Relaxed crystal structures

ZnGeO3 (Pnma), relaxed in r2SCAN:
{"group": "Pnma", "cell": {"a": 5.073, "b": 7.314, "c": 4.992}, "sites": [["Zn", "4c", 0.0393, 0.25, 0.4951], ["Ge", "4a", 0, 0, 0], ["O", "4c", 0.4419, 0.25, 0.6142], ["O", "8d", 0.191, 0.5608, 0.6849]]}
